Relaxed structures: R-3m Ti5Al2C3(0001) on Pnma LaYO3(110)

8 cells of Ti5Al2C3(0001) on 1 of LaYO3(110), with [1-210] along [001]; the film is strained by −1.6% and −4.2% in the plane and +1.6% along its normal. The learned potential PET-MAD placed the film on the substrate, for up to three pairs of terminations. DFT then relaxed up to 6 Å on each side of the interface, with the rest of the substrate held and the rest of the film rigid, and the same atoms of each slab alone.

The interface (16 Al, 24 C, 16 La, 48 O, 40 Ti and 16 Y atoms), relaxed in r2SCAN+rVV10:
160
Lattice="5.8676 0 0 0 10.437 0 0 0 50.4" pbc="T T F"
La 0.001 0.406 7.475
O 0.98 8.805 7.798
O 3.73 0.076 7.881
O 5.114 2.582 8.16
Y 3.115 2.029 8.853
Y 0.057 7.206 8.89
O 1.216 0.8 9.402
La 2.731 9.196 9.633
O 2.197 3.803 9.741
O 4.95 5.612 10.053
O 1.75 7.033 10.114
La 0.004 3.44 10.206
O 5.052 8.65 10.223
O 4.035 1.315 10.639
Y 2.986 5.399 11.104
Y 5.862 0.146 11.269
O 1.8 9.455 11.825
O 0.74 2.078 12.177
La 0.102 7.219 12.231
O 4.045 3.841 12.398
O 1.202 5.166 12.534
La 3.013 1.761 12.721
O 3.699 6.891 12.742
O 4.741 10.002 13.059
Y 0 3.62 13.675
Y 2.934 8.839 13.675
O 1.126 7.676 14.292
O 2.17 0.339 14.615
La 2.841 5.522 14.665
O 4.741 2.061 14.846
O 1.808 3.412 14.975
O 5.104 5.134 15.206
La 5.774 10.388 15.156
O 4.06 8.234 15.529
Y 2.934 1.853 16.145
Y 0 7.071 16.145
O 1.808 5.908 16.762
La 0.093 3.754 17.135
O 0.764 9.008 17.084
O 4.06 0.294 17.316
O 1.126 1.644 17.445
La 3.027 8.621 17.626
O 3.697 3.366 17.676
O 4.741 6.466 17.998
Y 0 0.085 18.615
Y 2.934 5.303 18.615
O 1.126 4.141 19.232
La 2.841 1.986 19.605
O 2.17 7.24 19.554
O 4.741 8.963 19.786
O 1.808 10.313 19.915
O 5.104 1.599 20.146
La 5.774 6.853 20.096
O 4.06 4.698 20.468
Y 0 3.536 21.085
Y 2.934 8.754 21.085
O 1.711 2.265 21.748
O 0.781 5.479 22.052
La 0.12 0.163 22.171
O 4.144 7.258 22.254
O 1.189 8.594 22.427
O 3.694 10.317 22.538
La 3.08 5.192 22.619
O 4.728 3.101 22.937
Y 3.052 1.815 23.384
Y 0.064 6.98 23.656
O 2.082 6.702 24.541
La 2.933 8.86 24.457
O 1.554 0.519 24.597
O 4.666 5.431 24.646
O 5.18 8.798 24.666
O 2.284 3.599 24.782
O 4.507 1.36 25.123
La 5.715 3.462 25.164
Y 2.976 5.408 26.088
Y 5.807 10.268 26.103
La 2.665 1.796 26.482
O 4.379 4.016 27.346
O 0.259 1.681 27.566
O 1.618 9.689 27.553
Ti 0.213 3.403 28.826
Ti 3.133 8.762 28.796
Ti 4.636 6.057 28.88
Ti 0.272 8.685 28.896
Ti 1.646 0.814 28.986
Ti 4.664 0.885 28.963
Ti 3.182 3.499 28.953
Ti 1.682 6.06 28.959
C 4.619 7.797 29.944
C 1.684 2.595 30.029
C 4.639 2.593 30.037
C 0.217 5.184 29.99
C 3.171 5.207 30.022
C 1.71 7.816 29.984
C 3.172 10.397 30.031
C 0.218 10.4 30.071
Ti 0.233 1.726 31.341
Ti 3.156 1.715 31.33
Ti 1.684 4.317 31.318
Ti 4.636 4.327 31.319
Ti 0.218 6.935 31.309
Ti 3.171 6.947 31.305
Ti 1.706 9.533 31.328
Ti 4.622 9.522 31.311
C 1.697 0.842 32.63
C 4.629 0.842 32.632
C 0.228 3.456 32.626
C 3.161 3.456 32.626
C 1.696 6.063 32.614
C 4.63 6.064 32.614
C 0.228 8.666 32.621
C 3.163 8.667 32.622
Ti 1.695 2.572 33.73
Ti 4.629 2.572 33.73
Ti 0.228 5.181 33.73
Ti 3.162 5.181 33.73
Ti 1.695 7.79 33.73
Ti 4.629 7.79 33.73
Ti 0.228 10.4 33.73
Ti 3.162 10.4 33.73
Al 0.227 1.696 36.032
Al 3.161 1.696 36.032
Al 1.694 4.305 36.032
Al 4.628 4.305 36.032
Al 0.227 6.914 36.032
Al 3.161 6.914 36.032
Al 1.694 9.523 36.032
Al 4.628 9.523 36.032
Ti 1.7 2.574 38.302
Ti 4.633 2.574 38.302
Ti 0.233 5.184 38.302
Ti 3.166 5.184 38.302
Ti 1.7 7.793 38.302
Ti 4.633 7.793 38.302
Ti 0.233 10.402 38.302
Ti 3.166 10.402 38.302
C 1.7 0.84 39.47
C 4.633 0.84 39.47
C 0.233 3.449 39.47
C 3.167 3.449 39.47
C 1.7 6.058 39.47
C 4.633 6.058 39.47
C 0.233 8.667 39.47
C 3.167 8.667 39.47
Ti 0.233 1.712 40.649
Ti 3.166 1.712 40.649
Ti 1.699 4.322 40.649
Ti 4.633 4.322 40.649
Ti 0.233 6.931 40.649
Ti 3.166 6.931 40.649
Ti 1.699 9.54 40.649
Ti 4.633 9.54 40.649
Al 1.704 2.594 42.908
Al 4.638 2.594 42.908
Al 0.237 5.203 42.908
Al 3.171 5.203 42.908
Al 1.704 7.812 42.908
Al 4.638 7.812 42.908
Al 0.237 10.422 42.908
Al 3.171 10.422 42.908

The strained slab of R-3m Ti5Al2C3(0001) alone (16 Al, 24 C and 40 Ti atoms), relaxed in r2SCAN+rVV10:
80
Lattice="5.8676 0 0 0 10.437 0 0 0 28" pbc="T T F"
Ti 1.756 0.878 7.032
Ti 4.69 0.878 7.032
Ti 0.289 3.488 7.032
Ti 3.223 3.488 7.032
Ti 1.756 6.097 7.032
Ti 4.69 6.097 7.032
Ti 0.289 8.706 7.032
Ti 3.223 8.706 7.032
C 0.289 -0.001 8.108
C 3.223 -0.001 8.108
C 1.756 2.608 8.108
C 4.69 2.608 8.108
C 0.289 5.218 8.108
C 3.223 5.218 8.108
C 1.756 7.827 8.108
C 4.69 7.827 8.108
Ti 0.289 1.738 9.434
Ti 3.223 1.738 9.434
Ti 1.756 4.347 9.434
Ti 4.69 4.347 9.434
Ti 0.289 6.957 9.434
Ti 3.223 6.957 9.434
Ti 1.756 9.566 9.434
Ti 4.69 9.566 9.434
C 1.756 0.867 10.734
C 4.69 0.867 10.734
C 0.289 3.476 10.734
C 3.223 3.476 10.734
C 1.756 6.086 10.734
C 4.69 6.086 10.734
C 0.289 8.695 10.734
C 3.223 8.695 10.734
Ti 1.756 2.596 11.838
Ti 4.69 2.596 11.838
Ti 0.289 5.205 11.838
Ti 3.223 5.205 11.838
Ti 1.756 7.815 11.838
Ti 4.69 7.815 11.838
Ti 0.289 10.424 11.838
Ti 3.223 10.424 11.838
Al 0.288 1.72 14.14
Al 3.222 1.72 14.14
Al 1.755 4.329 14.14
Al 4.689 4.329 14.14
Al 0.288 6.939 14.14
Al 3.222 6.939 14.14
Al 1.755 9.548 14.14
Al 4.689 9.548 14.14
Ti 1.761 2.599 16.41
Ti 4.695 2.599 16.41
Ti 0.294 5.208 16.41
Ti 3.228 5.208 16.41
Ti 1.761 7.817 16.41
Ti 4.695 7.817 16.41
Ti 0.294 10.427 16.41
Ti 3.228 10.427 16.41
C 1.761 0.864 17.578
C 4.695 0.864 17.578
C 0.294 3.473 17.578
C 3.228 3.473 17.578
C 1.761 6.083 17.578
C 4.695 6.083 17.578
C 0.294 8.692 17.578
C 3.228 8.692 17.578
Ti 0.294 1.737 18.757
Ti 3.228 1.737 18.757
Ti 1.761 4.346 18.757
Ti 4.695 4.346 18.757
Ti 0.294 6.955 18.757
Ti 3.228 6.955 18.757
Ti 1.761 9.565 18.757
Ti 4.695 9.565 18.757
Al 0.299 0.009 21.016
Al 3.232 0.009 21.016
Al 1.766 2.618 21.016
Al 4.699 2.618 21.016
Al 0.299 5.228 21.016
Al 3.232 5.228 21.016
Al 1.766 7.837 21.016
Al 4.699 7.837 21.016

The interface (16 Al, 24 C, 16 La, 48 O, 40 Ti and 16 Y atoms), relaxed in r2SCAN+rVV10:
160
Lattice="5.8676 0 0 0 10.437 0 0 0 50.4" pbc="T T F"
La 0.001 0.406 7.465
O 0.98 8.805 7.787
O 3.73 0.076 7.871
O 5.114 2.582 8.15
Y 3.115 2.029 8.843
Y 0.057 7.206 8.88
O 1.216 0.8 9.392
La 2.731 9.196 9.623
O 2.197 3.803 9.731
O 4.95 5.612 10.042
O 1.75 7.033 10.104
La 0.004 3.44 10.196
O 5.052 8.65 10.212
O 4.035 1.315 10.629
Y 2.986 5.399 11.094
Y 5.862 0.146 11.259
O 1.8 9.455 11.815
O 0.74 2.078 12.167
La 0.102 7.219 12.221
O 4.045 3.841 12.388
O 1.202 5.166 12.524
La 3.013 1.761 12.71
O 3.699 6.891 12.732
O 4.741 10.002 13.049
Y 0 3.62 13.665
Y 2.934 8.839 13.665
O 1.126 7.676 14.282
O 2.17 0.339 14.604
La 2.841 5.522 14.655
O 4.741 2.061 14.836
O 1.808 3.412 14.965
La 5.774 10.388 15.146
O 5.104 5.134 15.196
O 4.06 8.234 15.519
Y 2.934 1.853 16.135
Y 0 7.071 16.135
O 1.808 5.908 16.752
La 0.093 3.754 17.124
O 0.764 9.008 17.074
O 4.06 0.294 17.306
O 1.126 1.644 17.435
La 3.027 8.621 17.616
O 3.697 3.366 17.666
O 4.741 6.466 17.988
Y 0 0.085 18.605
Y 2.934 5.303 18.605
O 1.126 4.141 19.222
O 2.17 7.24 19.544
La 2.841 1.986 19.594
O 4.741 8.963 19.776
O 1.808 10.313 19.904
O 5.104 1.599 20.136
La 5.774 6.853 20.086
O 4.06 4.698 20.458
Y 0 3.536 21.075
Y 2.934 8.754 21.075
O 1.738 2.313 21.698
La 0.104 0.186 22.134
O 0.802 5.453 22.054
O 4.177 7.217 22.187
O 1.172 8.587 22.431
O 3.681 10.303 22.524
La 3.091 5.193 22.598
O 4.73 2.989 22.911
Y 2.984 1.779 23.375
Y 0.066 6.966 23.649
O 1.301 0.624 24.35
La 2.874 8.955 24.525
O 4.694 5.38 24.605
O 2.08 6.719 24.607
O 2.288 3.575 24.851
O 5.087 8.61 24.854
O 4.292 1.096 25.114
La 5.726 3.291 25.062
Y 3.065 5.397 26.061
Y 5.866 10.224 26.056
La 2.749 1.865 26.626
O 2.06 9.689 26.81
O 0.475 1.746 27.04
O 4.367 3.801 26.987
Al 1.967 9.324 28.613
Al 0.382 1.627 28.841
Al 4.6 4.085 28.762
Al 1.734 4.3 28.914
Al 0.397 6.727 28.908
Al 3.365 6.766 28.957
Al 4.912 9.268 28.998
Al 3.631 1.224 29.26
Ti 1.915 2.414 31.109
Ti 4.854 2.429 31.164
Ti 0.392 5.029 31.176
Ti 3.343 5.032 31.172
Ti 1.881 7.636 31.167
Ti 4.811 7.619 31.234
Ti 0.427 10.243 31.153
Ti 3.349 10.161 31.25
C 1.89 0.675 32.343
C 0.439 3.284 32.338
C 3.36 3.278 32.332
C 1.876 5.891 32.348
C 4.829 0.667 32.364
C 4.809 5.883 32.374
C 0.422 8.507 32.357
C 3.345 8.469 32.404
Ti 0.432 1.549 33.506
Ti 3.357 1.55 33.511
Ti 1.891 4.149 33.504
Ti 4.824 4.144 33.515
Ti 3.34 6.746 33.54
Ti 0.421 6.763 33.526
Ti 1.877 9.375 33.538
Ti 4.833 9.372 33.539
Al 1.887 2.437 35.815
Al 4.821 2.437 35.815
Al 0.42 5.046 35.815
Al 3.354 5.046 35.815
Al 1.887 7.655 35.815
Al 4.821 7.655 35.815
Al 0.42 10.265 35.815
Al 3.354 10.265 35.815
Ti 0.421 1.563 38.117
Ti 3.355 1.563 38.117
Ti 1.888 4.173 38.117
Ti 4.822 4.173 38.117
Ti 0.421 6.782 38.117
Ti 3.355 6.782 38.117
Ti 1.888 9.391 38.117
Ti 4.822 9.391 38.117
C 1.889 0.687 39.23
C 4.823 0.687 39.23
C 0.422 3.296 39.23
C 3.356 3.296 39.23
C 1.889 5.906 39.23
C 4.823 5.906 39.23
C 0.422 8.515 39.23
C 3.356 8.515 39.23
Ti 1.888 2.423 40.531
Ti 4.822 2.423 40.531
Ti 0.421 5.032 40.531
Ti 3.355 5.032 40.531
Ti 1.888 7.641 40.531
Ti 4.822 7.641 40.531
Ti 0.421 10.251 40.531
Ti 3.355 10.251 40.531
C 0.421 1.551 41.863
C 3.355 1.551 41.863
C 1.888 4.16 41.863
C 4.822 4.16 41.863
C 0.421 6.769 41.863
C 3.355 6.769 41.863
C 1.888 9.379 41.863
C 4.822 9.379 41.863
Ti 1.888 0.673 42.97
Ti 4.821 0.673 42.97
Ti 0.421 3.283 42.97
Ti 3.354 3.283 42.97
Ti 1.888 5.892 42.97
Ti 4.821 5.892 42.97
Ti 0.421 8.501 42.97
Ti 3.354 8.501 42.97

The strained slab of R-3m Ti5Al2C3(0001) alone (16 Al, 24 C and 40 Ti atoms), relaxed in r2SCAN+rVV10:
80
Lattice="5.8676 0 0 0 10.437 0 0 0 28" pbc="T T F"
Al 0.426 1.51 6.975
Al 3.359 1.511 6.975
Al 1.893 4.12 6.975
Al 4.827 4.12 6.975
Al 0.426 6.729 6.975
Al 3.36 6.729 6.976
Al 1.894 9.338 6.975
Al 4.828 9.338 6.975
Ti 1.892 2.394 9.23
Ti 4.826 2.394 9.23
Ti 0.425 5.003 9.23
Ti 3.359 5.003 9.23
Ti 1.892 7.613 9.23
Ti 4.826 7.613 9.23
Ti 0.425 10.222 9.23
Ti 3.359 10.222 9.23
C 1.892 0.656 10.41
C 4.826 0.656 10.411
C 0.425 3.265 10.411
C 3.359 3.265 10.411
C 1.892 5.874 10.41
C 4.826 5.874 10.41
C 0.425 8.484 10.411
C 3.359 8.484 10.411
Ti 0.425 1.53 11.571
Ti 3.359 1.53 11.571
Ti 1.892 4.14 11.57
Ti 4.826 4.14 11.57
Ti 0.425 6.749 11.57
Ti 3.359 6.749 11.57
Ti 1.892 9.358 11.57
Ti 4.826 9.358 11.571
Al 1.889 2.419 13.861
Al 4.823 2.419 13.861
Al 0.422 5.028 13.861
Al 3.356 5.028 13.861
Al 1.889 7.637 13.861
Al 4.823 7.637 13.861
Al 0.422 10.246 13.861
Al 3.356 10.246 13.861
Ti 0.423 1.545 16.163
Ti 3.357 1.545 16.163
Ti 1.89 4.154 16.163
Ti 4.824 4.154 16.163
Ti 0.423 6.764 16.163
Ti 3.357 6.764 16.163
Ti 1.89 9.373 16.163
Ti 4.824 9.373 16.163
C 1.891 0.669 17.276
C 4.824 0.669 17.276
C 0.424 3.278 17.276
C 3.357 3.278 17.276
C 1.891 5.887 17.276
C 4.824 5.887 17.276
C 0.424 8.497 17.276
C 3.357 8.497 17.276
Ti 1.89 2.405 18.577
Ti 4.824 2.405 18.577
Ti 0.423 5.014 18.577
Ti 3.357 5.014 18.577
Ti 1.89 7.623 18.577
Ti 4.824 7.623 18.577
Ti 0.423 10.233 18.577
Ti 3.357 10.233 18.577
C 0.423 1.533 19.909
C 3.357 1.533 19.909
C 1.89 4.142 19.909
C 4.824 4.142 19.909
C 0.423 6.751 19.909
C 3.357 6.751 19.909
C 1.89 9.361 19.909
C 4.824 9.361 19.909
Ti 1.889 0.655 21.016
Ti 4.823 0.655 21.016
Ti 0.422 3.264 21.016
Ti 3.356 3.264 21.016
Ti 1.889 5.874 21.016
Ti 4.823 5.874 21.016
Ti 0.422 8.483 21.016
Ti 3.356 8.483 21.016

The interface (16 Al, 24 C, 16 La, 48 O, 40 Ti and 16 Y atoms), relaxed in r2SCAN+rVV10:
160
Lattice="5.8676 0 0 0 10.437 0 0 0 50.4" pbc="T T F"
La 0.001 0.406 7.448
O 0.98 8.805 7.77
O 3.73 0.076 7.854
O 5.114 2.582 8.133
Y 3.115 2.029 8.826
Y 0.057 7.206 8.863
O 1.216 0.8 9.375
La 2.731 9.196 9.606
O 2.197 3.803 9.714
O 4.95 5.612 10.025
O 1.75 7.033 10.087
La 0.004 3.44 10.179
O 5.052 8.65 10.195
O 4.035 1.315 10.612
Y 2.986 5.399 11.077
Y 5.862 0.146 11.242
O 1.8 9.455 11.798
O 0.74 2.078 12.15
La 0.102 7.219 12.204
O 4.045 3.841 12.371
O 1.202 5.166 12.507
La 3.013 1.761 12.694
O 3.699 6.891 12.715
O 4.741 10.002 13.032
Y 0 3.62 13.648
Y 2.934 8.839 13.648
O 1.126 7.676 14.265
O 2.17 0.339 14.587
La 2.841 5.522 14.638
O 4.741 2.061 14.819
O 1.808 3.412 14.948
La 5.774 10.388 15.129
O 5.104 5.134 15.179
O 4.06 8.234 15.502
Y 2.934 1.853 16.118
Y 0 7.071 16.118
O 1.808 5.908 16.735
La 0.093 3.754 17.108
O 0.764 9.008 17.057
O 4.06 0.294 17.289
O 1.126 1.644 17.418
O 3.697 3.366 17.649
La 3.027 8.621 17.599
O 4.741 6.466 17.971
Y 0 0.085 18.588
Y 2.934 5.303 18.588
O 1.126 4.141 19.205
O 2.17 7.24 19.527
La 2.841 1.986 19.577
O 4.741 8.963 19.759
O 1.808 10.313 19.887
O 5.104 1.599 20.119
La 5.774 6.853 20.069
O 4.06 4.698 20.441
Y 0 3.536 21.058
Y 2.934 8.754 21.058
O 1.745 2.322 21.684
O 0.8 5.452 22.029
La 0.098 0.192 22.113
O 4.174 7.213 22.169
O 1.169 8.588 22.415
O 3.676 10.306 22.509
La 3.086 5.187 22.577
O 4.739 2.963 22.896
Y 2.976 1.777 23.372
Y 0.064 6.955 23.628
O 1.268 0.647 24.338
La 2.869 8.943 24.498
O 4.697 5.358 24.573
O 2.083 6.697 24.576
O 2.283 3.571 24.84
O 5.077 8.588 24.838
La 5.727 3.263 25.041
O 4.273 1.09 25.123
Y 3.078 5.398 26.034
Y 5.858 10.201 26.039
La 2.739 1.861 26.64
O 2.061 9.635 26.733
O 4.375 3.784 26.944
O 0.471 1.671 27.117
Al 2.095 9.262 28.533
Al 4.72 4.057 28.702
Al 0.44 1.494 28.917
Al 0.524 6.691 28.881
Al 3.445 6.757 28.945
Al 1.762 4.22 28.968
Al 4.976 9.24 29
Al 3.562 1.117 29.262
Ti 3.428 3.154 31.138
Ti 1.954 0.515 31.199
Ti 0.48 3.162 31.182
Ti 1.982 5.782 31.233
Ti 4.915 5.762 31.17
Ti 0.53 8.369 31.207
Ti 3.445 8.396 31.195
Ti 4.943 0.525 31.299
C 1.967 2.275 32.274
C 4.899 2.287 32.316
C 0.505 4.886 32.305
C 3.447 4.883 32.296
C 1.985 7.503 32.324
C 4.914 7.493 32.297
C 3.441 10.107 32.343
C 0.527 10.08 32.355
Ti 0.513 1.414 33.625
Ti 3.436 1.412 33.614
Ti 1.977 4.011 33.602
Ti 4.906 4.015 33.607
Ti 0.509 6.621 33.615
Ti 3.45 6.62 33.612
Ti 1.984 9.226 33.625
Ti 4.912 9.224 33.629
C 1.978 0.532 34.916
C 4.912 0.532 34.916
C 0.511 3.142 34.916
C 3.445 3.142 34.916
C 1.978 5.751 34.916
C 4.912 5.751 34.916
C 0.511 8.36 34.916
C 3.445 8.36 34.916
Ti 1.977 2.267 36.033
Ti 4.911 2.267 36.033
Ti 0.51 4.876 36.033
Ti 3.444 4.876 36.033
Ti 1.977 7.486 36.033
Ti 4.911 7.486 36.033
Ti 0.51 10.095 36.033
Ti 3.444 10.095 36.033
Al 0.509 1.391 38.335
Al 3.443 1.391 38.335
Al 1.976 4 38.335
Al 4.909 4 38.335
Al 0.509 6.61 38.335
Al 3.443 6.61 38.335
Al 1.976 9.219 38.335
Al 4.909 9.219 38.335
Ti 1.98 2.271 40.609
Ti 4.913 2.271 40.609
Ti 0.513 4.881 40.609
Ti 3.446 4.881 40.609
Ti 1.98 7.49 40.609
Ti 4.913 7.49 40.609
Ti 0.513 10.099 40.609
Ti 3.446 10.099 40.609
C 1.979 0.539 41.776
C 4.913 0.539 41.776
C 0.512 3.148 41.776
C 3.446 3.148 41.776
C 1.979 5.757 41.776
C 4.913 5.757 41.776
C 0.512 8.367 41.776
C 3.446 8.367 41.776
Ti 0.51 1.411 42.958
Ti 3.444 1.411 42.958
Ti 1.977 4.021 42.958
Ti 4.911 4.021 42.958
Ti 0.51 6.63 42.958
Ti 3.444 6.63 42.958
Ti 1.977 9.239 42.958
Ti 4.911 9.239 42.958

The strained slab of R-3m Ti5Al2C3(0001) alone (16 Al, 24 C and 40 Ti atoms), relaxed in r2SCAN+rVV10:
80
Lattice="5.8676 0 0 0 10.437 0 0 0 28" pbc="T T F"
Al 0.512 1.41 6.992
Al 3.446 1.41 6.992
Al 1.979 4.019 6.992
Al 4.913 4.019 6.991
Al 0.511 6.628 6.991
Al 3.445 6.628 6.992
Al 1.98 9.237 6.992
Al 4.913 9.238 6.992
Ti 1.979 0.529 9.265
Ti 4.913 0.529 9.265
Ti 0.512 3.138 9.265
Ti 3.446 3.138 9.265
Ti 1.979 5.748 9.265
Ti 4.912 5.748 9.265
Ti 0.512 8.357 9.265
Ti 3.446 8.357 9.265
C 1.979 2.261 10.379
C 4.913 2.261 10.379
C 0.512 4.87 10.379
C 3.446 4.87 10.379
C 1.979 7.479 10.379
C 4.913 7.479 10.379
C 0.512 10.088 10.379
C 3.446 10.088 10.379
Ti 0.512 1.389 11.675
Ti 3.446 1.389 11.675
Ti 1.979 3.998 11.675
Ti 4.912 3.998 11.675
Ti 0.512 6.608 11.675
Ti 3.446 6.608 11.675
Ti 1.979 9.217 11.675
Ti 4.912 9.217 11.675
C 1.979 0.518 12.976
C 4.913 0.518 12.976
C 0.512 3.127 12.976
C 3.446 3.127 12.976
C 1.979 5.737 12.976
C 4.913 5.737 12.976
C 0.512 8.346 12.976
C 3.446 8.346 12.976
Ti 1.978 2.253 14.093
Ti 4.912 2.253 14.093
Ti 0.511 4.862 14.093
Ti 3.445 4.862 14.093
Ti 1.978 7.471 14.093
Ti 4.912 7.471 14.093
Ti 0.511 10.081 14.093
Ti 3.445 10.081 14.093
Al 0.51 1.377 16.395
Al 3.444 1.377 16.395
Al 1.977 3.986 16.395
Al 4.911 3.986 16.395
Al 0.51 6.595 16.395
Al 3.444 6.595 16.395
Al 1.977 9.204 16.395
Al 4.911 9.204 16.395
Ti 1.981 2.257 18.67
Ti 4.915 2.257 18.67
Ti 0.514 4.866 18.67
Ti 3.448 4.866 18.67
Ti 1.981 7.476 18.67
Ti 4.915 7.476 18.67
Ti 0.514 10.085 18.67
Ti 3.448 10.085 18.67
C 1.98 0.525 19.837
C 4.914 0.525 19.837
C 0.513 3.134 19.837
C 3.447 3.134 19.837
C 1.98 5.743 19.837
C 4.914 5.743 19.837
C 0.513 8.352 19.837
C 3.447 8.352 19.837
Ti 0.511 1.397 21.018
Ti 3.445 1.397 21.018
Ti 1.978 4.006 21.018
Ti 4.912 4.006 21.018
Ti 0.511 6.616 21.018
Ti 3.445 6.616 21.018
Ti 1.978 9.225 21.018
Ti 4.912 9.225 21.018
